Relaxed structures: CsKCd2SPo2

Biaxial strain was applied to CsKCd2SPo2 in the (001) plane. Positive strain is tensile. Indices refer to the conventional cell of the ordered crystal (Cm). The atoms and the rest of the lattice relaxed, so that the only stress is the imposed one.

CsKCd2SPo2 (Cm), relaxed in r2SCAN+rVV10 (our DFT code):
{"group": "Cm", "cell": {"a": 14.665, "b": 4.678, "c": 8.656, "beta": 121.6}, "sites": [["Cd", "2a", 0.1853, 0, 0.0658], ["Cd", "2a", 0.3105, 0.5, 0.9196], ["Cs", "2a", 0.449, 0, 0.7], ["K", "2a", 0.0564, 0.5, 0.3017], ["Po", "2a", 0.1805, 0, 0.7119], ["Po", "2a", 0.3128, 0.5, 0.2684], ["S", "2a", 0.0054, 0, 0.0325]]}

CsKCd2SPo2 (Cm), relaxed in r2SCANh (our DFT code):
{"group": "Cm", "cell": {"a": 14.851, "b": 4.707, "c": 8.793, "beta": 121.62}, "sites": [["Cd", "2a", 0.1839, 0, 0.0661], ["Cd", "2a", 0.3125, 0.5, 0.9233], ["Cs", "2a", 0.4483, 0, 0.699], ["K", "2a", 0.0568, 0.5, 0.2977], ["Po", "2a", 0.1836, 0, 0.7209], ["Po", "2a", 0.3101, 0.5, 0.2631], ["S", "2a", 0.005, 0, 0.0298]]}

CsKCd2SPo2 (Cm), relaxed in rev-vdW-DF2 (CP2K):
{"group": "Cm", "cell": {"a": 14.91, "b": 4.746, "c": 8.783, "beta": 122.29}, "sites": [["Cd", "2a", 0.1853, 0, 0.0652], ["Cd", "2a", 0.31, 0.5, 0.915], ["Cs", "2a", 0.449, 0, 0.7064], ["K", "2a", 0.0565, 0.5, 0.2995], ["Po", "2a", 0.1764, 0, 0.7058], ["Po", "2a", 0.3159, 0.5, 0.2694], ["S", "2a", 0.0071, 0, 0.0387]]}

CsKCd2SPo2 (Cm), +1.2% biaxial strain in the (001) plane, relaxed in HSE06 (our DFT code):
{"group": "Cm", "cell": {"a": 15.122, "b": 4.78, "c": 8.828, "beta": 122.49}, "sites": [["Cd", "2a", 0.1859, 0, 0.0756], ["Cd", "2a", 0.3178, 0.5, 0.9337], ["Cs", "2a", 0.0524, 0.5, 0.3008], ["K", "2a", 0.4421, 0, 0.7037], ["Po", "2a", 0.1924, 0, 0.7414], ["Po", "2a", 0.3142, 0.5, 0.2738], ["S", "2a", 0.4952, 0.5, 0.9709]]}

CsKCd2SPo2 (Cm), +1.2% biaxial strain in the (001) plane, relaxed in PBEsol (our DFT code):
{"group": "Cm", "cell": {"a": 14.826, "b": 4.712, "c": 8.729, "beta": 123.28}, "sites": [["Cd", "2a", 0.185, 0, 0.0661], ["Cd", "2a", 0.3115, 0.5, 0.9201], ["Cs", "2a", 0.4469, 0, 0.7034], ["K", "2a", 0.0562, 0.5, 0.2966], ["Po", "2a", 0.1795, 0, 0.717], ["Po", "2a", 0.3146, 0.5, 0.2647], ["S", "2a", 0.0063, 0, 0.0321]]}

CsKCd2SPo2 (Cm), +1.2% biaxial strain in the (001) plane, relaxed in r2SCAN (our DFT code):
{"group": "Cm", "cell": {"a": 15.052, "b": 4.773, "c": 8.771, "beta": 122.39}, "sites": [["Cd", "2a", 0.1866, 0, 0.0771], ["Cd", "2a", 0.3176, 0.5, 0.9344], ["Cs", "2a", 0.0514, 0.5, 0.3005], ["K", "2a", 0.4421, 0, 0.7013], ["Po", "2a", 0.1918, 0, 0.7388], ["Po", "2a", 0.3155, 0.5, 0.2787], ["S", "2a", 0.4949, 0.5, 0.9692]]}

CsKCd2SPo2 (Cm), +1.2% biaxial strain in the (001) plane, relaxed in r2SCAN+rVV10 (our DFT code):
{"group": "Cm", "cell": {"a": 14.841, "b": 4.734, "c": 8.627, "beta": 122.36}, "sites": [["Cd", "2a", 0.1886, 0, 0.0807], ["Cd", "2a", 0.3161, 0.5, 0.934], ["Cs", "2a", 0.0505, 0.5, 0.2997], ["K", "2a", 0.4423, 0, 0.6978], ["Po", "2a", 0.1893, 0, 0.7336], ["Po", "2a", 0.3185, 0.5, 0.2869], ["S", "2a", 0.4947, 0.5, 0.9674]]}

CsKCd2SPo2 (Cm), +1.2% biaxial strain in the (001) plane, relaxed in r2SCANh (our DFT code):
{"group": "Cm", "cell": {"a": 15.022, "b": 4.761, "c": 8.758, "beta": 122.27}, "sites": [["Cd", "2a", 0.1823, 0, 0.0659], ["Cd", "2a", 0.3133, 0.5, 0.9234], ["Cs", "2a", 0.4486, 0, 0.699], ["K", "2a", 0.0586, 0.5, 0.2986], ["Po", "2a", 0.1849, 0, 0.7222], ["Po", "2a", 0.3076, 0.5, 0.2611], ["S", "2a", 0.0047, 0, 0.0298]]}

CsKCd2SPo2 (Cm), +1.2% biaxial strain in the (001) plane, relaxed in rev-vdW-DF2 (CP2K):
{"group": "Cm", "cell": {"a": 15.096, "b": 4.804, "c": 8.756, "beta": 123.05}, "sites": [["Cd", "2a", 0.1891, 0, 0.0854], ["Cd", "2a", 0.316, 0.5, 0.9345], ["Cs", "2a", 0.0506, 0.5, 0.2934], ["K", "2a", 0.4426, 0, 0.7002], ["Po", "2a", 0.1862, 0, 0.7327], ["Po", "2a", 0.3226, 0.5, 0.2927], ["S", "2a", 0.4929, 0.5, 0.9611]]}

CsKCd2SPo2 (Cm), +2.4% biaxial strain in the (001) plane, relaxed in HSE06 (our DFT code):
{"group": "Cm", "cell": {"a": 15.302, "b": 4.837, "c": 8.794, "beta": 123.05}, "sites": [["Cd", "2a", 0.1851, 0, 0.0737], ["Cd", "2a", 0.3196, 0.5, 0.9342], ["Cs", "2a", 0.0528, 0.5, 0.301], ["K", "2a", 0.4381, 0, 0.7045], ["Po", "2a", 0.1958, 0, 0.7428], ["Po", "2a", 0.3125, 0.5, 0.2714], ["S", "2a", 0.4961, 0.5, 0.9723]]}

CsKCd2SPo2 (Cm), +2.4% biaxial strain in the (001) plane, relaxed in PBEsol (our DFT code):
{"group": "Cm", "cell": {"a": 15.002, "b": 4.768, "c": 8.689, "beta": 124.08}, "sites": [["Cd", "2a", 0.1834, 0, 0.0661], ["Cd", "2a", 0.3125, 0.5, 0.9199], ["Cs", "2a", 0.4472, 0, 0.7036], ["K", "2a", 0.0575, 0.5, 0.2973], ["Po", "2a", 0.1809, 0, 0.7183], ["Po", "2a", 0.3121, 0.5, 0.2625], ["S", "2a", 0.0063, 0, 0.0324]]}

CsKCd2SPo2 (Cm), +2.4% biaxial strain in the (001) plane, relaxed in r2SCAN (our DFT code):
{"group": "Cm", "cell": {"a": 15.23, "b": 4.829, "c": 8.731, "beta": 123.07}, "sites": [["Cd", "2a", 0.1806, 0, 0.065], ["Cd", "2a", 0.3142, 0.5, 0.9234], ["Cs", "2a", 0.4489, 0, 0.6994], ["K", "2a", 0.0606, 0.5, 0.2998], ["Po", "2a", 0.1859, 0, 0.7227], ["Po", "2a", 0.3052, 0.5, 0.259], ["S", "2a", 0.0046, 0, 0.0307]]}

CsKCd2SPo2 (Cm), +2.4% biaxial strain in the (001) plane, relaxed in r2SCAN+rVV10 (our DFT code):
{"group": "Cm", "cell": {"a": 15.017, "b": 4.79, "c": 8.593, "beta": 123.09}, "sites": [["Cd", "2a", 0.1824, 0, 0.066], ["Cd", "2a", 0.3125, 0.5, 0.9194], ["Cs", "2a", 0.4502, 0, 0.7002], ["K", "2a", 0.0585, 0.5, 0.3027], ["Po", "2a", 0.1829, 0, 0.7146], ["Po", "2a", 0.3083, 0.5, 0.2644], ["S", "2a", 0.0053, 0, 0.0327]]}

CsKCd2SPo2 (Cm), +2.4% biaxial strain in the (001) plane, relaxed in r2SCANh (our DFT code):
{"group": "Cm", "cell": {"a": 15.199, "b": 4.817, "c": 8.725, "beta": 122.96}, "sites": [["Cd", "2a", 0.1858, 0, 0.076], ["Cd", "2a", 0.3194, 0.5, 0.9347], ["Cs", "2a", 0.0513, 0.5, 0.3014], ["K", "2a", 0.4391, 0, 0.7004], ["Po", "2a", 0.1951, 0, 0.7411], ["Po", "2a", 0.3137, 0.5, 0.2762], ["S", "2a", 0.4956, 0.5, 0.9703]]}

CsKCd2SPo2 (Cm), +2.4% biaxial strain in the (001) plane, relaxed in rev-vdW-DF2 (CP2K):
{"group": "Cm", "cell": {"a": 15.275, "b": 4.861, "c": 8.728, "beta": 123.8}, "sites": [["Cd", "2a", 0.1824, 0, 0.0653], ["Cd", "2a", 0.3119, 0.5, 0.915], ["Cs", "2a", 0.4498, 0, 0.7066], ["K", "2a", 0.0589, 0.5, 0.3001], ["Po", "2a", 0.1786, 0, 0.7089], ["Po", "2a", 0.3114, 0.5, 0.2652], ["S", "2a", 0.007, 0, 0.039]]}

CsKCd2SPo2 (Cm), +3.6% biaxial strain in the (001) plane, relaxed in HSE06 (our DFT code):
{"group": "Cm", "cell": {"a": 15.481, "b": 4.894, "c": 8.756, "beta": 123.66}, "sites": [["Cd", "2a", 0.1785, 0, 0.0647], ["Cd", "2a", 0.3159, 0.5, 0.9273], ["Cs", "2a", 0.4469, 0, 0.6984], ["K", "2a", 0.065, 0.5, 0.2969], ["Po", "2a", 0.1893, 0, 0.7305], ["Po", "2a", 0.3009, 0.5, 0.2547], ["S", "2a", 0.0036, 0, 0.0276]]}

CsKCd2SPo2 (Cm), +3.6% biaxial strain in the (001) plane, relaxed in PBEsol (our DFT code):
{"group": "Cm", "cell": {"a": 15.178, "b": 4.824, "c": 8.646, "beta": 124.58}, "sites": [["Cd", "2a", 0.1812, 0, 0.0653], ["Cd", "2a", 0.3134, 0.5, 0.9205], ["Cs", "2a", 0.4477, 0, 0.7033], ["K", "2a", 0.0613, 0.5, 0.2992], ["Po", "2a", 0.1827, 0, 0.7202], ["Po", "2a", 0.3081, 0.5, 0.2597], ["S", "2a", 0.0056, 0, 0.032]]}

CsKCd2SPo2 (Cm), +3.6% biaxial strain in the (001) plane, relaxed in r2SCAN (our DFT code):
{"group": "Cm", "cell": {"a": 15.408, "b": 4.886, "c": 8.712, "beta": 123.81}, "sites": [["Cd", "2a", 0.1849, 0, 0.0758], ["Cd", "2a", 0.3212, 0.5, 0.9359], ["Cs", "2a", 0.0516, 0.5, 0.3004], ["K", "2a", 0.4359, 0, 0.6991], ["Po", "2a", 0.1977, 0, 0.7437], ["Po", "2a", 0.313, 0.5, 0.2754], ["S", "2a", 0.4957, 0.5, 0.9696]]}

CsKCd2SPo2 (Cm), +3.6% biaxial strain in the (001) plane, relaxed in r2SCAN+rVV10 (our DFT code):
{"group": "Cm", "cell": {"a": 15.192, "b": 4.846, "c": 8.57, "beta": 123.87}, "sites": [["Cd", "2a", 0.1808, 0, 0.0653], ["Cd", "2a", 0.3133, 0.5, 0.9199], ["Cs", "2a", 0.4501, 0, 0.7002], ["K", "2a", 0.0611, 0.5, 0.3036], ["Po", "2a", 0.184, 0, 0.7163], ["Po", "2a", 0.3057, 0.5, 0.262], ["S", "2a", 0.0051, 0, 0.0327]]}

CsKCd2SPo2 (Cm), +3.6% biaxial strain in the (001) plane, relaxed in r2SCANh (our DFT code):
{"group": "Cm", "cell": {"a": 15.377, "b": 4.874, "c": 8.697, "beta": 123.67}, "sites": [["Cd", "2a", 0.1788, 0, 0.0643], ["Cd", "2a", 0.3152, 0.5, 0.9248], ["Cs", "2a", 0.4483, 0, 0.6983], ["K", "2a", 0.064, 0.5, 0.3009], ["Po", "2a", 0.1876, 0, 0.7256], ["Po", "2a", 0.302, 0.5, 0.2564], ["S", "2a", 0.0041, 0, 0.0296]]}

CsKCd2SPo2 (Cm), +3.6% biaxial strain in the (001) plane, relaxed in rev-vdW-DF2 (CP2K):
{"group": "Cm", "cell": {"a": 15.39, "b": 4.918, "c": 8.703, "beta": 124.19}, "sites": [["Cd", "2a", 0.1809, 0, 0.297], ["Cd", "2a", 0.3128, 0.5, 0.7098], ["Cs", "2a", 0.4498, 0, 0.1934], ["K", "2a", 0.0609, 0.5, 0.8212], ["Po", "2a", 0.1799, 0, 0.6491], ["Po", "2a", 0.3088, 0.5, 0.3544], ["S", "2a", 0.0068, 0, 0.975]]}

CsKCd2SPo2 (Cm), +3.6% biaxial strain in the (001) plane, other dimensions held, relaxed in HSE06 (our DFT code):
{"group": "Cm", "cell": {"a": 15.481, "b": 4.894, "c": 8.973, "beta": 122.7}, "sites": [["Cd", "2a", 0.179, 0, 0.0653], ["Cd", "2a", 0.3161, 0.5, 0.9305], ["Cs", "2a", 0.448, 0, 0.7019], ["K", "2a", 0.0621, 0.5, 0.2871], ["Po", "2a", 0.1918, 0, 0.7399], ["Po", "2a", 0.3002, 0.5, 0.2507], ["S", "2a", 0.0028, 0, 0.0247]]}

CsKCd2SPo2 (Cm), +3.6% biaxial strain in the (001) plane, other dimensions held, relaxed in PBEsol (our DFT code):
{"group": "Cm", "cell": {"a": 15.178, "b": 4.824, "c": 8.841, "beta": 123.43}, "sites": [["Cd", "2a", 0.1817, 0, 0.0655], ["Cd", "2a", 0.3143, 0.5, 0.9252], ["Cs", "2a", 0.4483, 0, 0.7056], ["K", "2a", 0.0577, 0.5, 0.2892], ["Po", "2a", 0.1863, 0, 0.73], ["Po", "2a", 0.3068, 0.5, 0.256], ["S", "2a", 0.0049, 0, 0.0285]]}

CsKCd2SPo2 (Cm), +3.6% biaxial strain in the (001) plane, other dimensions held, relaxed in r2SCAN (our DFT code):
{"group": "Cm", "cell": {"a": 15.409, "b": 4.886, "c": 8.915, "beta": 122.74}, "sites": [["Cd", "2a", 0.1841, 0, 0.0713], ["Cd", "2a", 0.3206, 0.5, 0.9355], ["Cs", "2a", 0.0515, 0.5, 0.2993], ["K", "2a", 0.4395, 0, 0.7088], ["Po", "2a", 0.1982, 0, 0.7466], ["Po", "2a", 0.3098, 0.5, 0.2657], ["S", "2a", 0.4963, 0.5, 0.9728]]}

CsKCd2SPo2 (Cm), +3.6% biaxial strain in the (001) plane, other dimensions held, relaxed in r2SCAN+rVV10 (our DFT code):
{"group": "Cm", "cell": {"a": 15.194, "b": 4.846, "c": 8.743, "beta": 122.54}, "sites": [["Cd", "2a", 0.181, 0, 0.0654], ["Cd", "2a", 0.3142, 0.5, 0.9242], ["Cs", "2a", 0.4498, 0, 0.7005], ["K", "2a", 0.0591, 0.5, 0.2964], ["Po", "2a", 0.1873, 0, 0.7252], ["Po", "2a", 0.3043, 0.5, 0.2587], ["S", "2a", 0.0044, 0, 0.0296]]}

CsKCd2SPo2 (Cm), +3.6% biaxial strain in the (001) plane, other dimensions held, relaxed in r2SCANh (our DFT code):
{"group": "Cm", "cell": {"a": 15.378, "b": 4.874, "c": 8.898, "beta": 122.65}, "sites": [["Cd", "2a", 0.1795, 0, 0.0648], ["Cd", "2a", 0.3159, 0.5, 0.9292], ["Cs", "2a", 0.4483, 0, 0.6995], ["K", "2a", 0.0606, 0.5, 0.2913], ["Po", "2a", 0.1906, 0, 0.7351], ["Po", "2a", 0.3015, 0.5, 0.2535], ["S", "2a", 0.0035, 0, 0.0266]]}

CsKCd2SPo2 (Cm), +3.6% biaxial strain in the (001) plane, other dimensions held, relaxed in rev-vdW-DF2 (CP2K):
{"group": "Cm", "cell": {"a": 15.454, "b": 4.918, "c": 8.876, "beta": 123.24}, "sites": [["Cd", "2a", 0.1866, 0, 0.0808], ["Cd", "2a", 0.3191, 0.5, 0.9353], ["Cs", "2a", 0.0499, 0.5, 0.2926], ["K", "2a", 0.4402, 0, 0.7048], ["Po", "2a", 0.1929, 0, 0.7409], ["Po", "2a", 0.3171, 0.5, 0.2815], ["S", "2a", 0.4941, 0.5, 0.9641]]}
